Relaxed surfaces of N10Zr10O (P1)

Miller indices refer to the conventional cell with roughly a = 5.6 Å, b = 5.6 Å, c = 29.1 Å, alpha = 91.8°, beta = 86.3°, gamma = 120.0°. A slab's termination, or an adsorbate's site, needn't be the most stable one. Unless it was free, the lattice is the bulk crystal's, which may come from another functional.

A (111) slab (120 N, 12 O and 120 Zr atoms), relaxed in r2SCAN with the first 107 atoms held:
252
Lattice="9.6317 0 0 3.2091 29.1441 0 0 0 28.0973" pbc="T T F"
N 9.464 4.281 11.68
N 4.814 20.3 11.801
N 8.026 20.301 11.801
N 11.235 20.3 11.802
N 3.269 4.269 11.868
Zr 3.195 8.205 11.928
Zr 6.401 8.201 11.987
Zr 9.665 8.202 11.962
N 4.812 23.137 11.983
N 8.026 23.138 11.981
N 11.236 23.137 11.984
Zr 11.246 27.115 12.176
O 1.608 1.876 12.303
Zr 3.209 13.585 12.302
Zr 6.419 13.583 12.303
Zr 9.631 13.584 12.302
Zr 4.862 27.108 12.273
Zr 7.969 27.109 12.257
O 4.972 1.859 12.579
O 7.866 1.858 12.572
Zr 3.21 18.971 12.646
Zr 6.421 18.978 12.645
Zr 9.63 18.969 12.645
N 4.732 6.882 12.739
N 8.122 6.882 12.763
N 1.591 6.872 12.906
Zr 8.028 10.812 13.049
Zr 6.419 24.326 12.987
Zr 3.209 24.386 12.99
Zr 9.63 24.388 12.991
Zr 1.606 10.812 13.058
Zr 4.809 10.812 13.054
Zr 6.421 0.365 13.317
Zr 9.633 0.517 13.328
N 4.815 14.793 13.307
N 8.026 14.793 13.308
N 11.235 14.793 13.307
Zr 3.211 2.586 13.459
Zr 6.421 3.52 13.518
N 4.815 17.631 13.488
N 8.026 17.631 13.489
N 11.236 17.631 13.488
Zr 9.631 5.178 13.624
Zr 3.21 5.549 13.648
Zr 4.81 21.6 13.745
Zr 8.03 21.6 13.744
Zr 11.235 21.601 13.737
N 3.209 9.349 13.89
N 9.63 9.345 13.889
N 6.42 9.363 13.89
N 4.808 25.56 13.997
N 8.031 25.56 13.998
N 11.236 25.561 13.987
N 3.209 12.179 14.07
N 6.419 12.182 14.07
N 9.63 12.18 14.07
N 11.283 28.381 14.094
N 4.723 28.375 14.174
Zr 3.209 16.153 14.324
Zr 6.42 16.152 14.322
Zr 9.631 16.152 14.323
N 8.072 28.371 14.254
N 1.713 4.112 14.355
N 4.648 4.104 14.455
N 8.085 4.092 14.642
N 3.21 20.124 14.576
N 6.42 20.123 14.577
N 9.63 20.123 14.576
Zr 4.849 8.025 14.737
Zr 8.011 8.028 14.703
Zr 1.585 8.024 14.762
N 3.21 22.961 14.756
N 6.42 22.96 14.759
N 9.628 22.96 14.757
Zr 3.153 26.932 15.032
Zr 6.43 26.938 14.951
Zr 9.678 26.931 15.048
O 6.424 1.699 15.078
Zr 1.603 13.406 15.077
Zr 4.815 13.407 15.077
Zr 8.025 13.408 15.076
O 3.051 1.681 15.346
O 9.788 1.682 15.353
Zr 4.814 18.792 15.419
Zr 8.025 18.794 15.421
Zr 11.237 18.801 15.42
N 3.307 6.705 15.538
N 9.547 6.705 15.514
N 6.407 6.695 15.681
Zr 3.212 10.635 15.824
Zr 6.422 10.635 15.833
Zr 9.625 10.635 15.829
Zr 11.235 24.149 15.762
Zr 4.814 24.211 15.766
Zr 8.025 24.209 15.765
Zr 1.606 0.188 16.092
Zr 4.817 0.34 16.102
N 3.21 14.616 16.083
N 6.419 14.616 16.082
N 9.631 14.616 16.082
Zr 8.027 2.409 16.234
Zr 1.605 3.343 16.293
N 3.21 17.454 16.264
N 6.42 17.454 16.263
N 9.631 17.454 16.263
Zr 4.815 5.001 16.399
Zr 8.025 5.372 16.423
Zr 1.601 11.14 7.721
Zr 4.813 11.163 7.708
Zr 8.024 11.179 7.705
N 3.205 9.682 8.312
N 6.41 9.727 8.276
N 9.641 9.691 8.313
Zr 4.813 21.946 8.412
Zr 8.027 21.946 8.411
Zr 11.235 21.941 8.41
N 3.204 12.538 8.495
N 9.635 12.544 8.492
N 6.417 12.555 8.489
N 3.21 20.474 9.007
N 6.42 20.476 9.007
N 9.629 20.474 9.006
Zr 4.833 8.425 9.233
Zr 8.011 8.485 9.228
N 3.208 23.324 9.198
N 6.419 23.325 9.197
N 9.631 23.325 9.198
Zr 1.605 8.35 9.261
Zr 1.603 13.674 9.575
Zr 4.813 13.677 9.576
Zr 8.025 13.679 9.571
O 6.412 1.81 9.829
Zr 4.813 19.225 9.93
Zr 8.026 19.226 9.931
Zr 11.235 19.228 9.93
O 3.08 1.941 10
O 9.842 2.175 9.95
N 6.412 7.014 10.009
N 3.32 7.086 10.022
N 9.532 7.142 10.002
Zr 3.205 10.986 10.289
Zr 6.415 11.016 10.295
Zr 9.636 10.998 10.292
Zr 11.235 24.442 10.269
Zr 4.813 24.457 10.278
Zr 8.026 24.456 10.277
N 3.21 14.948 10.503
N 9.633 14.949 10.504
N 6.419 14.951 10.506
Zr 1.644 0.57 10.611
Zr 4.83 0.919 10.715
N 3.211 17.847 10.699
N 6.419 17.847 10.699
N 9.63 17.846 10.699
Zr 7.966 2.644 10.755
Zr 1.569 3.589 10.914
Zr 4.806 5.639 11.004
Zr 8.026 5.827 10.956
Zr 3.21 21.776 10.999
Zr 6.419 21.776 10.995
Zr 9.629 21.776 10.999
N 1.601 9.523 11.053
N 4.819 9.529 11.077
N 8.021 9.541 11.089
N 3.216 25.714 11.209
N 6.419 25.676 11.23
N 9.621 25.71 11.211
N 1.603 12.368 11.271
N 4.809 12.364 11.272
N 8.027 12.367 11.267
N 6.406 28.555 11.28
N 6.562 4.278 11.478
Zr 4.815 16.337 11.457
Zr 8.024 16.338 11.458
Zr 11.235 16.335 11.454
N 9.389 28.582 11.511
N 3.326 28.589 11.56
N 8.028 9.149 16.642
N 1.612 9.163 16.635
Zr 3.212 21.405 16.608
Zr 6.42 21.412 16.608
Zr 9.627 21.402 16.606
N 4.838 9.138 16.669
N 1.606 12.043 16.827
N 4.815 12.044 16.833
N 8.025 12.046 16.834
N 3.207 25.369 16.804
N 6.416 25.365 16.789
N 9.631 25.365 16.805
N 6.463 28.188 16.834
N 6.537 3.945 17.044
N 3.234 28.207 17.02
N 9.546 28.208 16.965
Zr 4.815 15.973 17.066
Zr 8.025 15.973 17.065
Zr 11.237 15.973 17.065
N 9.456 3.911 17.176
N 3.264 3.985 17.4
Zr 3.205 7.758 17.37
N 4.816 19.915 17.379
N 8.023 19.913 17.378
N 11.236 19.911 17.377
Zr 6.415 7.754 17.507
Zr 9.711 7.76 17.47
N 11.236 22.808 17.545
N 4.822 22.828 17.558
N 8.012 22.821 17.555
Zr 11.238 26.758 17.742
O 1.539 1.49 17.816
Zr 3.209 13.294 17.788
Zr 6.42 13.298 17.789
Zr 9.631 13.297 17.789
Zr 7.973 26.741 17.761
Zr 4.852 26.758 17.773
O 4.932 1.382 18.052
N 8.152 6.594 18.146
Zr 3.21 18.529 18.132
Zr 6.42 18.532 18.131
Zr 9.63 18.528 18.132
O 7.799 1.575 18.231
N 4.738 6.519 18.154
N 1.668 6.717 18.538
Zr 3.206 24.1 18.507
Zr 6.418 24.089 18.516
Zr 9.632 24.084 18.5
Zr 6.361 0.004 18.806
Zr 0.029 0.133 18.797
N 1.604 14.419 18.867
N 4.815 14.421 18.866
N 8.025 14.421 18.865
Zr 3.239 2.455 18.962
Zr 6.568 3.37 19.047
Zr 9.665 4.812 19.113
N 4.815 17.271 19.052
N 8.025 17.272 19.052
N 11.236 17.271 19.051
Zr 3.277 5.258 19.242
Zr 3.209 15.797 19.649
Zr 6.42 15.801 19.649
Zr 9.631 15.798 19.649
N 4.822 25.224 19.59
N 8.012 25.197 19.601
N 11.236 25.168 19.569
N 1.808 3.842 19.689
N 4.667 28.023 19.72
N 11.256 28.047 19.694
N 4.628 3.688 19.817
N 8.141 27.933 19.78
N 8.076 4.112 20.017
Zr 6.405 26.782 20.276
Zr 9.655 26.51 20.38
Zr 3.166 26.571 20.365

A (2-10) slab (120 N, 12 O and 120 Zr atoms), relaxed in r2SCAN with the first 107 atoms held:
252
Lattice="9.6314 0 0 -0.0018 29.1441 0 0 0 28.0992" pbc="T T F"
Zr 4.816 6.063 11.7
Zr 1.605 6.433 11.677
Zr 8.026 4.405 11.806
N -0.002 18.515 11.834
N 3.21 18.515 11.835
N 6.42 18.515 11.834
Zr 1.606 3.471 11.865
Zr 8.027 1.249 12.006
Zr 4.817 1.402 11.996
N -0.002 15.678 12.016
N 3.21 15.677 12.016
N 6.419 15.678 12.015
Zr 0.004 11.696 12.27
Zr 3.207 11.696 12.266
Zr 6.417 11.697 12.275
Zr 1.604 25.211 12.337
Zr 4.814 25.27 12.333
Zr 8.025 25.273 12.333
N 3.223 7.757 12.417
N 0.082 7.768 12.584
N 6.323 7.765 12.56
O 9.476 2.743 12.746
Zr 1.604 19.863 12.677
Zr 4.815 19.856 12.678
Zr 8.024 19.854 12.679
O 6.581 2.744 12.752
O 3.207 2.76 13.022
Zr 1.604 14.468 13.023
Zr 4.814 14.469 13.022
Zr 8.025 14.469 13.022
Zr 3.162 27.993 13.05
Zr 0.055 27.994 13.066
Zr 6.41 27.999 13.147
Zr 8.045 9.085 13.336
N -0.002 24.022 13.344
N 3.211 24.022 13.342
N 6.419 24.022 13.34
Zr 1.619 9.089 13.396
Zr 4.781 9.087 13.362
N 1.547 5.155 13.456
N -0.002 21.184 13.523
N 3.21 21.184 13.523
N 6.42 21.186 13.522
N 4.982 5.166 13.643
N 7.917 5.172 13.745
N 4.771 0.289 13.845
Zr -0.001 17.214 13.775
Zr 3.208 17.214 13.775
Zr 6.42 17.215 13.776
N 8.119 0.293 13.925
N 1.56 0.298 14.004
N -0.001 13.242 14.03
N 3.209 13.244 14.029
N 6.419 13.24 14.03
N 1.603 26.622 14.111
N 4.808 26.621 14.1
N 8.031 26.621 14.101
N -0.001 10.407 14.21
N 3.209 10.425 14.209
N 6.42 10.41 14.21
Zr 1.605 22.662 14.362
Zr 4.809 22.662 14.355
Zr 8.029 22.662 14.354
Zr 0 6.239 14.475
Zr 6.421 6.61 14.452
Zr 6.421 3.648 14.639
Zr 3.21 4.582 14.581
N 1.604 18.692 14.609
N 4.814 18.692 14.609
N 8.026 18.692 14.61
Zr 3.211 1.426 14.781
Zr 0.001 1.579 14.771
N 1.604 15.855 14.79
N 4.814 15.855 14.791
N 8.026 15.854 14.791
Zr 1.602 11.874 15.05
Zr 4.819 11.873 15.045
Zr 8.022 11.873 15.04
Zr -0.002 25.447 15.108
Zr 3.209 25.45 15.108
Zr 6.419 25.388 15.112
N 8.039 7.934 15.191
N 1.507 7.942 15.335
N 4.897 7.945 15.358
O 1.765 2.921 15.527
O 4.66 2.92 15.521
Zr -0.001 20.032 15.453
Zr 3.209 20.03 15.453
Zr 6.42 20.04 15.452
O 8.022 2.937 15.796
Zr -0.002 14.646 15.797
Zr 3.209 14.646 15.796
Zr 6.42 14.645 15.798
Zr 4.871 28.171 15.841
Zr 7.978 28.17 15.824
Zr 1.594 28.176 15.922
Zr 3.23 9.262 16.111
Zr 9.596 9.264 16.136
N 1.603 24.199 16.115
N 4.813 24.199 16.118
N 8.026 24.199 16.117
N 6.362 5.332 16.231
Zr 6.435 9.266 16.17
N 1.604 21.363 16.296
N 4.813 21.361 16.297
N 8.025 21.361 16.298
N 0.167 5.343 16.418
Zr 0.042 27.633 7.733
Zr 3.185 27.573 7.718
Zr 6.435 27.844 7.822
N 1.558 5.174 8.082
N 5.006 4.749 8.28
N 4.698 28.995 8.319
N 7.825 4.902 8.41
Zr -0.001 16.86 8.45
Zr 3.209 16.862 8.449
Zr 6.419 16.859 8.45
N 1.584 29.109 8.405
N 8.173 29.086 8.38
N 1.603 26.23 8.529
N 4.828 26.259 8.497
N 8.018 26.286 8.509
Zr 6.355 6.319 8.857
Zr 9.6 5.873 8.986
N 1.604 18.334 9.047
N 4.815 18.333 9.046
N 8.025 18.332 9.047
Zr 6.395 3.516 9.135
Zr 3.067 4.432 9.052
N 1.604 15.482 9.234
N 4.814 15.482 9.233
N 8.024 15.48 9.231
Zr 3.272 1.067 9.293
Zr 9.604 1.196 9.303
N 7.962 7.778 9.56
Zr 3.207 25.146 9.598
Zr 0.002 25.162 9.59
Zr 6.421 25.15 9.583
O 1.832 2.635 9.869
N 4.892 7.581 9.943
O 4.699 2.444 10.046
N 1.478 7.655 9.952
Zr -0.001 19.59 9.966
Zr 3.209 19.591 9.966
Zr 6.42 19.593 9.967
O 8.093 2.551 10.283
Zr -0.002 14.359 10.31
Zr 3.209 14.36 10.31
Zr 6.419 14.355 10.311
Zr 4.867 27.803 10.337
Zr 7.988 27.82 10.326
Zr 1.602 27.819 10.356
N 4.827 23.882 10.544
N 8.018 23.889 10.54
Zr 3.215 8.815 10.591
Zr 9.551 8.822 10.628
N 1.603 23.871 10.555
N 6.368 5.047 10.699
Zr 6.425 8.819 10.728
N 1.604 20.974 10.721
N 4.817 20.975 10.72
N 8.023 20.976 10.719
N 0.175 4.972 10.923
Zr 1.604 17.034 11.033
Zr 4.815 17.034 11.033
Zr 8.024 17.035 11.032
N 3.296 0.125 11.134
N 9.608 0.125 11.079
N 3.094 5.006 11.055
N 6.378 0.106 11.264
N 1.603 13.107 11.265
N 4.815 13.105 11.265
N 8.022 13.105 11.272
N 0.001 26.43 11.294
N 3.208 26.427 11.293
N 6.424 26.427 11.309
N 4.791 10.199 11.43
N 1.602 10.211 11.457
N 8.017 10.224 11.463
Zr 3.212 22.463 11.493
Zr 6.419 22.474 11.491
Zr 9.628 22.467 11.49
N 9.515 0.506 16.539
N 3.453 0.499 16.587
N 3.069 5.34 16.621
Zr 1.605 17.396 16.641
Zr 4.815 17.398 16.642
Zr 8.025 17.4 16.642
N 6.435 0.472 16.818
N 1.601 13.429 16.832
N 4.82 13.425 16.827
N 8.026 13.43 16.828
N 6.421 26.737 16.868
N 3.218 26.772 16.887
N 9.623 26.776 16.89
N 1.608 10.603 17.009
N 4.811 10.592 17.022
N 8.029 10.584 17.045
Zr 4.823 6.701 17.094
Zr 1.605 6.889 17.143
Zr 3.211 22.838 17.1
Zr 6.42 22.838 17.103
Zr 9.628 22.837 17.1
Zr 8.061 4.65 17.185
Zr 1.666 3.706 17.344
Zr 4.802 1.981 17.384
N 3.211 18.908 17.398
N 6.419 18.909 17.4
N 9.629 18.908 17.4
Zr 7.989 1.631 17.488
N 3.21 16.013 17.594
N 6.42 16.01 17.596
N 9.627 16.01 17.594
Zr 6.424 12.047 17.81
Zr 3.214 12.078 17.804
Zr 9.624 12.06 17.807
Zr 1.605 25.505 17.829
Zr 4.813 25.518 17.822
Zr 8.026 25.519 17.821
O 6.552 3.002 18.098
O 9.421 3.236 18.149
N 3.219 8.075 18.09
N 6.31 8.148 18.076
N 0.097 8.203 18.097
Zr 1.604 20.289 18.168
Zr 4.814 20.288 18.168
Zr 8.025 20.286 18.169
O 3.219 2.871 18.27
Zr 1.604 14.741 18.528
Zr 4.816 14.739 18.522
Zr 8.026 14.736 18.524
Zr 8.024 9.411 18.838
Zr 1.619 9.546 18.871
Zr 4.797 9.487 18.865
N 0 24.386 18.901
N 3.208 24.387 18.901
N 6.42 24.386 18.901
N -0.002 21.535 19.092
N 3.21 21.536 19.092
N 6.42 21.538 19.093
N 3.212 13.617 19.61
N 6.425 13.599 19.604
N 9.626 13.606 19.607
Zr 1.604 23.003 19.688
Zr 4.813 23.007 19.688
Zr 8.026 23.007 19.687
N 6.425 10.744 19.787
N 3.22 10.789 19.822
N 9.62 10.753 19.786
Zr 1.605 12.24 20.394
Zr 4.816 12.225 20.391
Zr 8.028 12.202 20.377

A (-122) slab (120 N, 12 O and 120 Zr atoms), relaxed in r2SCAN with the first 109 atoms held:
252
Lattice="9.6316 0 0 1.6053 29.8002 0 0 0 27.3749" pbc="T T F"
N 3.211 11.046 11.429
N 9.632 11.043 11.429
N 6.421 11.06 11.426
Zr 1.605 15.276 11.435
Zr 4.817 15.274 11.435
Zr 8.026 15.275 11.434
N 3.21 19.492 11.443
N 6.42 19.492 11.443
N 9.632 19.492 11.443
N 3.257 0.788 11.734
N 6.329 0.806 11.811
N 1.606 22.188 11.791
N 4.816 22.189 11.792
N 8.026 22.19 11.791
Zr 3.211 26.447 11.791
Zr 6.421 26.444 11.792
Zr 9.632 26.386 11.805
N 0.046 0.823 11.89
O 1.609 3.427 11.99
N 3.211 16.717 12.063
N 6.421 16.717 12.062
N 9.632 16.716 12.062
O 4.972 3.487 12.261
O 7.868 3.486 12.254
Zr 9.632 6.967 12.337
Zr 3.211 7.33 12.257
N 1.611 27.853 12.431
N 4.816 27.85 12.42
N 8.02 27.853 12.43
Zr 1.586 10.018 12.636
Zr 4.85 10.012 12.611
Zr 8.012 10.005 12.578
Zr 6.421 5.346 12.699
Zr 1.605 18.305 12.658
Zr 4.816 18.305 12.657
Zr 8.027 18.306 12.658
Zr 3.211 4.432 12.902
Zr 3.213 12.822 12.927
Zr 6.424 12.824 12.936
Zr 9.627 12.823 12.931
Zr 3.21 21.147 12.974
Zr 6.422 21.148 12.972
Zr 9.631 21.155 12.971
Zr 9.641 29.442 12.96
Zr 6.364 29.46 13.04
Zr 3.257 29.463 13.056
N 1.714 6.146 13.337
Zr 1.611 23.98 13.293
Zr 4.816 23.979 13.286
Zr 8.023 23.98 13.294
Zr 6.421 2.26 13.387
Zr 9.632 2.408 13.353
N 4.65 6.169 13.436
N 1.606 14.423 13.524
N 4.817 14.421 13.525
N 8.027 14.42 13.525
N 8.085 6.21 13.62
N 9.548 8.963 13.727
N 3.307 8.968 13.75
N 6.407 8.999 13.891
N 3.209 25.57 13.886
N 6.422 25.569 13.885
N 9.633 25.57 13.888
N 4.816 11.649 14.143
N 1.606 11.666 14.139
N 8.027 11.652 14.142
Zr 3.211 15.881 14.148
Zr 6.421 15.881 14.149
Zr 9.633 15.88 14.149
N 1.605 20.097 14.157
N 4.816 20.097 14.157
N 8.026 20.097 14.157
N 8.073 1.394 14.448
N 1.513 1.411 14.525
N 3.21 22.796 14.504
N 6.422 22.794 14.505
N 9.632 22.794 14.506
Zr 1.605 27.05 14.505
Zr 4.816 26.991 14.519
Zr 8.027 27.052 14.505
N 4.862 1.428 14.604
O 6.425 4.033 14.704
N 1.605 17.322 14.776
N 4.816 17.322 14.776
N 8.027 17.322 14.777
O 3.052 4.092 14.968
O 9.788 4.093 14.975
Zr 8.027 7.935 14.971
Zr 4.817 7.572 15.051
N 3.204 28.458 15.144
N 6.427 28.458 15.144
N 9.632 28.456 15.134
Zr 3.196 10.61 15.291
Zr 6.401 10.623 15.35
Zr 9.666 10.618 15.325
Zr 1.606 5.951 15.413
Zr 3.212 18.912 15.371
Zr 6.42 18.911 15.372
Zr 9.632 18.911 15.37
Zr 8.026 5.038 15.616
Zr 1.609 13.43 15.649
Zr 4.811 13.429 15.645
Zr 8.029 13.428 15.641
Zr 3.22 0.247 15.674
Zr 1.606 21.754 15.686
Zr 4.815 21.761 15.684
Zr 8.026 21.752 15.688
Zr 6.468 0.268 15.769
Zr 9.575 0.265 15.754
Zr 3.215 11.731 7.689
Zr 6.423 11.745 7.684
Zr 9.62 11.736 7.69
N 1.603 13.275 8.076
N 4.814 13.278 8.07
N 8.027 13.274 8.063
Zr 1.609 22.821 8.07
Zr 4.817 22.804 8.063
Zr 8.017 22.825 8.068
N 3.204 24.347 8.421
N 9.626 24.343 8.411
N 6.429 24.355 8.429
N 1.613 10.504 8.608
N 4.796 10.521 8.635
N 6.341 7.556 8.684
N 8.03 10.525 8.658
Zr 3.212 14.669 8.796
Zr 6.422 14.669 8.797
Zr 9.628 14.668 8.8
N 3.21 21.588 9.048
N 6.42 21.587 9.044
N 9.632 21.586 9.044
Zr 8.043 25.76 9.15
Zr 1.591 25.728 9.151
Zr 4.812 25.697 9.153
N 1.603 16.152 9.289
N 4.815 16.157 9.284
N 8.025 16.157 9.283
N 1.533 0.027 9.382
N 4.878 0.189 9.405
O 6.495 2.869 9.574
O 0.235 3.081 9.628
Zr 8.044 6.859 9.62
N 9.629 27.267 9.628
Zr 6.356 9.41 9.702
N 3.196 27.113 9.715
N 6.432 27.152 9.709
O 3.065 2.963 9.756
Zr 4.996 6.515 9.835
Zr 3.156 9.563 9.875
Zr 9.729 9.555 9.866
Zr 3.21 17.597 10.024
Zr 6.422 17.594 10.022
Zr 9.632 17.597 10.023
Zr 1.679 4.631 10.128
Zr 4.826 12.248 10.233
Zr 8.017 12.235 10.236
Zr 1.6 12.263 10.226
Zr 1.605 20.538 10.195
Zr 4.817 20.544 10.193
Zr 8.023 20.541 10.193
Zr 4.863 28.869 10.166
Zr 8.06 3.739 10.307
Zr 1.678 28.711 10.306
Zr 7.933 28.841 10.33
Zr 4.854 1.932 10.429
Zr 1.613 1.65 10.544
N 6.659 5.556 10.605
N 9.51 5.623 10.574
Zr 9.629 23.35 10.603
Zr 3.208 23.354 10.61
Zr 6.423 23.357 10.607
N 3.214 13.821 10.79
N 6.422 13.821 10.789
N 9.63 13.823 10.794
N 3.289 5.618 10.927
N 4.721 8.311 10.932
N 8.14 8.356 10.974
N 1.606 8.433 11.114
N 8.02 24.965 11.143
N 1.608 24.949 11.15
N 4.818 24.954 11.152
N 6.524 6.72 16.007
Zr 1.654 2.869 16.097
Zr 4.853 2.999 16.129
N 9.439 6.712 16.109
Zr 3.204 24.584 16.101
Zr 6.424 24.592 16.103
Zr 9.631 24.589 16.097
N 3.216 15.095 16.222
N 6.425 15.091 16.221
N 9.624 15.082 16.222
N 3.318 6.762 16.287
N 8.072 9.595 16.451
N 4.753 9.671 16.544
N 1.658 9.731 16.6
N 1.588 26.193 16.613
N 4.813 26.183 16.61
N 8.036 26.209 16.616
N 3.239 12.311 16.816
Zr 4.816 16.549 16.787
Zr 8.027 16.547 16.788
Zr 1.605 16.551 16.79
N 9.579 12.235 16.87
N 6.43 12.259 16.892
N 3.211 20.675 16.886
N 6.42 20.675 16.885
N 9.632 20.675 16.885
Zr 3.2 27.667 17.137
Zr 6.415 27.693 17.148
N 3.261 1.947 17.218
N 1.603 23.346 17.229
N 4.813 23.345 17.228
N 8.028 23.35 17.229
Zr 9.62 27.686 17.151
N 6.345 1.967 17.277
N 9.701 2.037 17.373
O 1.533 4.524 17.453
O 7.676 4.451 17.539
N 3.21 17.899 17.567
N 6.422 17.901 17.568
N 9.632 17.899 17.568
O 4.965 4.466 17.87
Zr 8.134 11.082 17.898
Zr 4.682 11.308 17.894
N 4.776 28.976 17.896
N 8.034 29.023 17.921
N 1.615 29.068 17.936
Zr 9.558 8.02 18.047
Zr 3.309 8.554 17.998
Zr 1.604 19.476 17.99
Zr 4.816 19.476 17.988
Zr 8.028 19.475 17.99
Zr 6.41 6.396 18.069
Zr 1.539 11.1 18.12
Zr 3.179 5.76 18.195
Zr 1.705 0.687 18.311
Zr 4.764 0.699 18.341
Zr 8.026 0.853 18.337
Zr 3.211 22.151 18.435
Zr 6.422 22.151 18.434
Zr 9.632 22.152 18.434
Zr 9.305 3.789 18.461
N 1.782 7.233 18.607
N 4.617 7.138 18.777
N 8.103 6.997 18.899
N 9.541 10.138 18.937
Zr 6.24 3.201 19.022
N 3.295 10.383 19.025
N 1.605 21.128 19.271
N 4.816 21.129 19.27
N 8.027 21.129 19.271
N 8.122 2.67 19.64
